Relaxed structures from a DFT study of tBuNH2 adsorbed on Ru(0001), with a quarter layer of O in hcp hollows (2×2)

They can include metastable forms and reference structures, such as a clean host or a free molecule. Learned potentials proposed many of the starting structures, and made any amorphous part.

A slab (C4H11NO4Ru64), relaxed in r2SCAN+rVV10 with the first 32 atoms held:
84
Lattice="10.788 0 0 -5.394 9.3427 0 0 0 28" pbc="T T F"
Ru 0 1.557 5
Ru 2.697 1.557 5
Ru 5.394 1.557 5
Ru 8.091 1.557 5
Ru -1.349 3.893 5
Ru 1.349 3.893 5
Ru 4.045 3.893 5
Ru 6.743 3.893 5
Ru -2.697 6.229 5
Ru 0 6.229 5
Ru 2.697 6.229 5
Ru 5.394 6.229 5
Ru -4.045 8.564 5
Ru -1.349 8.564 5
Ru 1.349 8.564 5
Ru 4.045 8.564 5
Ru 1.349 0.779 7.126
Ru 4.045 0.779 7.126
Ru 6.743 0.779 7.126
Ru 9.44 0.779 7.126
Ru 0 3.114 7.126
Ru 2.697 3.114 7.126
Ru 5.394 3.114 7.126
Ru 8.091 3.114 7.126
Ru -1.349 5.45 7.126
Ru 1.349 5.45 7.126
Ru 4.045 5.45 7.126
Ru 6.743 5.45 7.126
Ru -2.697 7.786 7.126
Ru 0 7.786 7.126
Ru 2.697 7.786 7.126
Ru 5.394 7.786 7.126
Ru 0.005 1.554 9.214
Ru 5.403 1.554 9.211
Ru -2.69 6.223 9.213
Ru 2.704 6.225 9.216
Ru 2.707 1.531 9.267
Ru 8.096 1.529 9.272
Ru -1.321 3.903 9.271
Ru 1.322 3.905 9.267
Ru 4.074 3.904 9.271
Ru 6.719 3.907 9.268
Ru 0.002 6.198 9.269
Ru 5.397 6.208 9.28
Ru -4.03 8.568 9.272
Ru -1.369 8.582 9.263
Ru 1.377 8.575 9.271
Ru 4.029 8.573 9.277
Ru 1.444 0.748 11.338
Ru 2.696 3.116 11.264
Ru 8.092 3.115 11.267
Ru 0 7.784 11.264
Ru -2.676 7.874 11.335
Ru 3.971 0.736 11.36
Ru 6.827 0.731 11.361
Ru 9.359 0.744 11.355
Ru -0.002 3.196 11.366
Ru 5.396 3.202 11.361
Ru -1.271 5.403 11.367
Ru 1.258 5.398 11.357
Ru 4.123 5.391 11.356
Ru 6.672 5.397 11.355
Ru 5.396 7.787 11.352
Ru 2.685 7.871 11.353
O 0.015 1.535 12.511
O 5.401 1.553 12.495
O -2.704 6.242 12.511
O 2.677 6.209 12.48
H -4.11 7.592 13.631
N 5.739 7.988 13.567
H -4.921 9 13.628
H 4.276 5.681 14.1
H 3.008 7.878 14.092
H 5.914 5.605 14.773
C 5.026 7.581 14.832
H 3.759 9.337 14.762
C 4.928 6.065 14.884
C 3.664 8.253 14.877
H 4.515 5.756 15.846
H 3.188 8.054 15.839
H -3.902 7.635 15.962
C 5.891 8.084 15.993
H -4.789 9.171 15.956
H 5.43 7.821 16.946

A slab (C4H11NO4Ru64), relaxed in r2SCAN+rVV10 with the first 32 atoms held:
84
Lattice="10.788 0 0 -5.394 9.3427 0 0 0 28" pbc="T T F"
Ru 0 1.557 5
Ru 2.697 1.557 5
Ru 5.394 1.557 5
Ru 8.091 1.557 5
Ru -1.349 3.893 5
Ru 1.349 3.893 5
Ru 4.045 3.893 5
Ru 6.743 3.893 5
Ru -2.697 6.229 5
Ru 0 6.229 5
Ru 2.697 6.229 5
Ru 5.394 6.229 5
Ru -4.045 8.564 5
Ru -1.349 8.564 5
Ru 1.349 8.564 5
Ru 4.045 8.564 5
Ru 1.349 0.779 7.126
Ru 4.045 0.779 7.126
Ru 6.743 0.779 7.126
Ru 9.44 0.779 7.126
Ru 0 3.114 7.126
Ru 2.697 3.114 7.126
Ru 5.394 3.114 7.126
Ru 8.091 3.114 7.126
Ru -1.349 5.45 7.126
Ru 1.349 5.45 7.126
Ru 4.045 5.45 7.126
Ru 6.743 5.45 7.126
Ru -2.697 7.786 7.126
Ru 0 7.786 7.126
Ru 2.697 7.786 7.126
Ru 5.394 7.786 7.126
Ru 0.007 1.553 9.216
Ru 5.401 1.551 9.213
Ru -2.688 6.226 9.211
Ru 2.702 6.226 9.214
Ru 2.7 1.537 9.28
Ru 8.093 1.526 9.27
Ru -1.32 3.903 9.271
Ru 1.332 3.901 9.277
Ru 4.062 3.897 9.272
Ru 6.723 3.91 9.263
Ru 0.005 6.2 9.272
Ru 5.403 6.202 9.267
Ru -4.017 8.575 9.271
Ru -1.371 8.578 9.268
Ru 1.376 8.574 9.271
Ru 4.019 8.577 9.267
Ru 8.091 3.112 11.264
Ru 5.416 3.203 11.335
Ru 4.141 5.418 11.338
Ru 0.001 7.786 11.267
Ru 5.393 7.787 11.264
Ru 1.425 0.719 11.356
Ru 3.976 0.725 11.354
Ru 6.82 0.731 11.367
Ru 9.349 0.726 11.357
Ru 2.699 3.115 11.352
Ru -0.012 3.2 11.354
Ru -1.263 5.402 11.362
Ru 1.268 5.415 11.355
Ru 6.668 5.407 11.36
Ru -2.695 7.873 11.36
Ru 2.695 7.867 11.366
O -0.02 1.538 12.48
O 5.388 1.571 12.511
O -2.691 6.224 12.495
O 2.711 6.206 12.511
H 3.992 2.946 13.625
N 3.042 3.316 13.568
H 3.142 4.33 13.636
H 1.614 0.978 14.079
H 0.321 3.16 14.113
H 3.263 0.915 14.726
C 2.348 2.877 14.832
H 1.055 4.615 14.81
C 2.272 1.359 14.86
C 0.976 3.528 14.902
H 1.879 1.027 15.823
H 4.217 2.936 15.946
H 0.51 3.3 15.862
C 3.216 3.372 15.993
H 3.311 4.461 15.974
H 2.767 3.088 16.947

A slab (C4H11NO4Ru64), relaxed in r2SCAN+rVV10 with the first 32 atoms held:
84
Lattice="10.788 0 0 -5.394 9.3427 0 0 0 28" pbc="T T F"
Ru 0 1.557 5
Ru 2.697 1.557 5
Ru 5.394 1.557 5
Ru 8.091 1.557 5
Ru -1.349 3.893 5
Ru 1.349 3.893 5
Ru 4.045 3.893 5
Ru 6.743 3.893 5
Ru -2.697 6.229 5
Ru 0 6.229 5
Ru 2.697 6.229 5
Ru 5.394 6.229 5
Ru -4.045 8.564 5
Ru -1.349 8.564 5
Ru 1.349 8.564 5
Ru 4.045 8.564 5
Ru 1.349 0.779 7.126
Ru 4.045 0.779 7.126
Ru 6.743 0.779 7.126
Ru 9.44 0.779 7.126
Ru 0 3.114 7.126
Ru 2.697 3.114 7.126
Ru 5.394 3.114 7.126
Ru 8.091 3.114 7.126
Ru -1.349 5.45 7.126
Ru 1.349 5.45 7.126
Ru 4.045 5.45 7.126
Ru 6.743 5.45 7.126
Ru -2.697 7.786 7.126
Ru 0 7.786 7.126
Ru 2.697 7.786 7.126
Ru 5.394 7.786 7.126
Ru 0.007 1.553 9.216
Ru 5.401 1.551 9.213
Ru -2.688 6.226 9.211
Ru 2.702 6.226 9.213
Ru 2.7 1.537 9.28
Ru 8.093 1.526 9.27
Ru -1.321 3.904 9.271
Ru 1.332 3.901 9.277
Ru 4.062 3.897 9.272
Ru 6.722 3.91 9.263
Ru 0.005 6.2 9.272
Ru 5.404 6.202 9.267
Ru -4.018 8.575 9.271
Ru -1.372 8.578 9.269
Ru 1.376 8.575 9.271
Ru 4.019 8.577 9.267
Ru 8.091 3.112 11.264
Ru 5.415 3.203 11.335
Ru 4.141 5.419 11.338
Ru 0.001 7.787 11.267
Ru 5.393 7.787 11.264
Ru 1.425 0.719 11.356
Ru 3.975 0.725 11.355
Ru 6.82 0.731 11.368
Ru 9.349 0.727 11.357
Ru 2.699 3.115 11.352
Ru -0.012 3.2 11.353
Ru -1.263 5.402 11.361
Ru 1.268 5.415 11.355
Ru 6.668 5.407 11.36
Ru -2.695 7.873 11.361
Ru 2.695 7.867 11.366
O -0.02 1.538 12.48
O 5.387 1.571 12.511
O -2.69 6.224 12.495
O 2.712 6.206 12.511
H 3.983 2.916 13.63
N 3.044 3.313 13.567
H 3.173 4.324 13.63
H 1.578 1.006 14.098
H 0.314 3.206 14.094
H 3.216 0.927 14.77
C 2.332 2.904 14.832
H 1.068 4.662 14.766
C 2.231 1.388 14.882
C 0.971 3.579 14.879
H 1.818 1.079 15.844
H 0.494 3.379 15.841
H 4.193 2.952 15.961
C 3.198 3.403 15.994
H 3.308 4.49 15.96
H 2.737 3.139 16.947

A slab (C4H11NO4Ru64), relaxed in rev-vdW-DF2 with the first 32 atoms held:
84
Lattice="10.8452 0 0 -5.4226 9.3922 0 0 0 28.1484" pbc="T T F"
Ru 0 1.565 5.027
Ru 2.711 1.565 5.027
Ru 5.423 1.565 5.027
Ru 8.134 1.565 5.027
Ru -1.356 3.914 5.027
Ru 1.356 3.914 5.027
Ru 4.066 3.914 5.027
Ru 6.779 3.914 5.027
Ru -2.711 6.262 5.027
Ru 0 6.262 5.027
Ru 2.711 6.262 5.027
Ru 5.423 6.262 5.027
Ru -4.066 8.609 5.027
Ru -1.356 8.609 5.027
Ru 1.356 8.609 5.027
Ru 4.066 8.609 5.027
Ru 1.356 0.783 7.164
Ru 4.066 0.783 7.164
Ru 6.779 0.783 7.164
Ru 9.49 0.783 7.164
Ru 0 3.131 7.164
Ru 2.711 3.131 7.164
Ru 5.423 3.131 7.164
Ru 8.134 3.131 7.164
Ru -1.356 5.479 7.164
Ru 1.356 5.479 7.164
Ru 4.066 5.479 7.164
Ru 6.779 5.479 7.164
Ru -2.711 7.827 7.164
Ru 0 7.827 7.164
Ru 2.711 7.827 7.164
Ru 5.423 7.827 7.164
Ru 2.713 1.547 9.328
Ru 8.135 1.537 9.316
Ru 0.006 1.562 9.266
Ru 5.429 1.56 9.263
Ru -1.33 3.924 9.317
Ru 1.34 3.921 9.325
Ru 4.08 3.917 9.32
Ru 6.759 3.93 9.309
Ru 0.004 6.236 9.318
Ru 5.431 6.237 9.313
Ru -2.703 6.259 9.263
Ru 2.716 6.259 9.264
Ru -4.041 8.621 9.318
Ru -1.377 8.623 9.316
Ru 1.38 8.62 9.318
Ru 4.042 8.621 9.313
Ru 8.134 3.129 11.326
Ru 0.001 7.828 11.329
Ru 5.421 7.829 11.326
Ru 1.43 0.724 11.415
Ru 3.999 0.731 11.413
Ru 6.854 0.737 11.427
Ru 9.401 0.733 11.417
Ru 2.712 3.132 11.419
Ru -0.014 3.213 11.412
Ru 5.444 3.217 11.394
Ru -1.273 5.432 11.421
Ru 1.277 5.447 11.413
Ru 4.161 5.45 11.397
Ru 6.705 5.438 11.418
Ru -2.711 7.912 11.42
Ru 2.708 7.906 11.426
O -0.018 1.547 12.547
O 5.415 1.579 12.578
O 2.725 6.239 12.579
O -2.705 6.258 12.562
N 3.058 3.344 13.642
H 4.013 2.96 13.701
H 3.171 4.367 13.7
H 1.621 1.007 14.176
H 0.32 3.214 14.182
H 3.266 0.945 14.863
C 2.354 2.924 14.916
H 1.064 4.679 14.878
C 2.269 1.402 14.969
C 0.981 3.585 14.976
H 1.851 1.087 15.936
H 0.506 3.364 15.943
H 4.234 2.992 16.035
H 3.326 4.531 16.041
C 3.227 3.435 16.075
H 2.773 3.164 17.039

A slab (C4H11NO4Ru64), relaxed in vdW-DF2 with the first 32 atoms held:
84
Lattice="11.1785 0 0 -5.5893 9.6809 0 0 0 29.0136" pbc="T T F"
Ru 0 1.613 5.181
Ru 2.795 1.613 5.181
Ru 5.589 1.613 5.181
Ru 8.384 1.613 5.181
Ru -1.398 4.034 5.181
Ru 1.398 4.034 5.181
Ru 4.191 4.034 5.181
Ru 6.987 4.034 5.181
Ru -2.795 6.455 5.181
Ru 0 6.455 5.181
Ru 2.795 6.455 5.181
Ru 5.589 6.455 5.181
Ru -4.191 8.874 5.181
Ru -1.398 8.874 5.181
Ru 1.398 8.874 5.181
Ru 4.191 8.874 5.181
Ru 1.398 0.807 7.384
Ru 4.191 0.807 7.384
Ru 6.987 0.807 7.384
Ru 9.782 0.807 7.384
Ru 0 3.227 7.384
Ru 2.795 3.227 7.384
Ru 5.589 3.227 7.384
Ru 8.384 3.227 7.384
Ru -1.398 5.647 7.384
Ru 1.398 5.647 7.384
Ru 4.191 5.647 7.384
Ru 6.987 5.647 7.384
Ru -2.795 8.068 7.384
Ru 0 8.068 7.384
Ru 2.795 8.068 7.384
Ru 5.589 8.068 7.384
Ru 0.006 1.61 9.542
Ru 5.595 1.608 9.54
Ru -2.787 6.452 9.538
Ru 2.799 6.452 9.541
Ru 2.797 1.593 9.621
Ru 8.386 1.578 9.607
Ru -1.367 4.047 9.606
Ru 1.38 4.042 9.617
Ru 4.207 4.038 9.613
Ru 6.962 4.052 9.597
Ru 0.004 6.422 9.608
Ru 5.598 6.423 9.602
Ru -4.161 8.887 9.606
Ru -1.424 8.891 9.603
Ru 1.428 8.887 9.608
Ru 4.161 8.889 9.603
Ru 8.383 3.225 11.665
Ru 5.613 3.33 11.748
Ru 0.001 8.069 11.669
Ru 5.587 8.069 11.665
Ru 1.486 0.737 11.767
Ru 4.11 0.744 11.767
Ru 9.68 0.749 11.775
Ru 7.078 0.751 11.785
Ru 2.792 3.225 11.768
Ru -0.016 3.327 11.764
Ru -1.301 5.592 11.776
Ru 1.303 5.607 11.767
Ru 4.302 5.61 11.752
Ru 6.902 5.599 11.773
Ru -2.794 8.166 11.774
Ru 2.791 8.163 11.784
O -0.012 1.598 12.89
O 5.58 1.628 12.918
O -2.787 6.45 12.907
O 2.81 6.427 12.919
N 3.146 3.418 14.113
H 4.087 3.019 14.164
H 3.275 4.432 14.169
H 1.659 1.094 14.653
H 0.393 3.309 14.657
H 3.294 0.996 15.332
H 1.137 4.764 15.345
C 2.311 1.465 15.441
C 2.425 2.999 15.402
C 1.044 3.679 15.448
H 1.893 1.154 16.401
H 0.564 3.47 16.407
H 4.292 3.041 16.552
C 3.298 3.494 16.584
H 3.412 4.582 16.558
H 2.832 3.225 17.535
